Relaxed structures: P-3m1 HfS2(0001) on Immm Sr2PdO3(001)

4 cells of HfS2(0001) on 3 of Sr2PdO3(001), with [11-20] along [100]; the film is strained by −3.1% and −4.8% in the plane and +3.7% along its normal. The learned potential PET-MAD placed the film on the substrate, for up to three pairs of terminations. DFT then relaxed up to 6 Å on each side of the interface, with the rest of the substrate held and the rest of the film rigid, and the same atoms of each slab alone.

The interface (16 Hf, 36 O, 12 Pd, 32 S and 24 Sr atoms), relaxed in r2SCAN+rVV10:
120
Lattice="3.5184 0 0 0 11.9773 0 0 0 60.48" pbc="T T F"
O 1.761 1.996 6.623
O 1.761 5.989 6.623
O 1.761 9.981 6.623
Sr 3.515 3.991 6.762
Sr 3.515 7.983 6.762
Sr 3.515 11.976 6.762
O 1.753 -0.001 8.579
O 1.753 3.991 8.579
O 1.753 7.984 8.579
Pd 1.761 1.994 8.661
Pd 1.761 5.987 8.661
Pd 1.761 9.979 8.661
Sr 3.516 0 10.525
Sr 3.516 3.992 10.525
Sr 3.516 7.984 10.525
O 1.76 1.995 10.71
O 1.76 5.987 10.71
O 1.76 9.98 10.71
O 0 0 12.989
O 0 3.992 12.989
O 0 7.985 12.989
Sr 1.759 1.996 13.159
Sr 1.759 5.989 13.159
Sr 1.759 9.981 13.159
Pd 0 0 15.038
O 0 1.996 15.038
Pd 0 3.992 15.038
O 0 5.989 15.038
Pd 0 7.985 15.038
O 0 9.981 15.038
Sr 1.759 1.996 16.917
Sr 1.759 5.989 16.917
Sr 1.759 9.981 16.917
O 0 0 17.087
O 0 3.992 17.087
O 0 7.985 17.087
O 1.759 1.996 19.379
O 1.759 5.989 19.379
O 1.759 9.981 19.379
Sr 0 0 19.548
Sr 0 3.993 19.548
Sr 0 7.985 19.548
O 1.759 0 21.428
Pd 1.759 1.996 21.428
O 1.759 3.992 21.428
Pd 1.759 5.989 21.428
O 1.759 7.985 21.428
Pd 1.759 9.981 21.428
Sr 0 0 23.307
Sr 0 3.992 23.307
Sr 0 7.985 23.307
O 1.759 1.996 23.477
O 1.759 5.989 23.477
O 1.759 9.981 23.477
O 3.504 3.978 25.745
O 3.506 8 25.746
O 0.019 0.001 25.758
Sr 1.639 5.989 25.927
Sr 1.822 9.986 25.95
Sr 1.818 1.992 25.95
Pd 0.024 0.001 27.828
Pd 3.482 3.995 27.812
O 3.226 5.99 27.815
Pd 3.485 7.984 27.812
O 0.204 2.002 27.887
O 0.213 9.978 27.887
O 0.041 0.001 29.825
Sr 1.828 1.995 29.82
O 3.46 4.013 29.803
Sr 1.625 5.989 29.756
O 3.466 7.967 29.803
Sr 1.839 9.988 29.819
S 2.394 0.105 32.736
S 0.644 3.092 32.742
S 0.637 9.091 32.731
S 2.423 6.087 32.751
Hf 2.403 2.1 34.274
Hf 0.653 5.092 34.276
Hf 2.403 8.11 34.262
Hf 0.637 11.104 34.269
S 0.644 7.122 35.743
S 0.642 1.126 35.768
S 2.412 4.12 35.761
S 2.398 10.114 35.754
S 2.399 0.142 38.721
S 0.64 3.136 38.721
S 2.399 6.131 38.721
S 0.64 9.125 38.721
Hf 2.401 2.151 40.223
Hf 0.642 5.145 40.223
Hf 2.401 8.14 40.223
Hf 0.642 11.134 40.223
S 0.641 1.163 41.726
S 2.4 4.158 41.726
S 0.641 7.152 41.726
S 2.4 10.146 41.726
S 2.399 0.142 44.823
S 0.64 3.136 44.823
S 2.399 6.131 44.823
S 0.64 9.125 44.823
Hf 2.401 2.151 46.326
Hf 0.642 5.145 46.326
Hf 2.401 8.14 46.326
Hf 0.642 11.134 46.326
S 0.641 1.163 47.828
S 2.4 4.158 47.828
S 0.641 7.152 47.828
S 2.4 10.146 47.828
S 2.406 0.179 50.845
S 0.647 3.173 50.845
S 2.406 6.168 50.845
S 0.647 9.162 50.845
Hf 2.407 2.18 52.344
Hf 0.647 5.175 52.344
Hf 2.407 8.169 52.344
Hf 0.647 11.163 52.344
S 0.649 1.197 53.847
S 2.408 4.191 53.847
S 0.649 7.185 53.847
S 2.408 10.18 53.847

The strained slab of P-3m1 HfS2(0001) alone (16 Hf and 32 S atoms), relaxed in r2SCAN+rVV10:
48
Lattice="3.5184 0 0 0 11.9773 0 0 0 34.56" pbc="T T F"
S 2.391 0.102 6.693
S 0.631 3.096 6.694
S 2.391 6.09 6.696
S 0.631 9.084 6.694
Hf 2.392 2.104 8.197
Hf 0.633 5.098 8.199
Hf 2.389 8.092 8.198
Hf 0.634 11.087 8.195
S 0.632 1.12 9.694
S 2.392 4.114 9.696
S 0.632 7.11 9.697
S 2.391 10.104 9.695
S 2.392 0.127 12.741
S 0.633 3.122 12.741
S 2.392 6.116 12.741
S 0.633 9.11 12.741
Hf 2.394 2.136 14.244
Hf 0.635 5.13 14.244
Hf 2.394 8.125 14.244
Hf 0.635 11.119 14.244
S 0.633 1.149 15.746
S 2.393 4.143 15.746
S 0.633 7.137 15.746
S 2.393 10.132 15.746
S 2.392 0.127 18.844
S 0.633 3.122 18.844
S 2.392 6.116 18.844
S 0.633 9.11 18.844
Hf 2.394 2.136 20.346
Hf 0.635 5.13 20.346
Hf 2.394 8.125 20.346
Hf 0.635 11.119 20.346
S 0.633 1.149 21.849
S 2.393 4.143 21.849
S 0.633 7.137 21.849
S 2.393 10.132 21.849
S 2.399 0.164 24.865
S 0.64 3.158 24.865
S 2.399 6.153 24.865
S 0.64 9.147 24.865
Hf 2.4 2.166 26.364
Hf 0.64 5.16 26.364
Hf 2.4 8.154 26.364
Hf 0.64 11.149 26.364
S 0.642 1.182 27.867
S 2.401 4.176 27.867
S 0.642 7.171 27.867
S 2.401 10.165 27.867
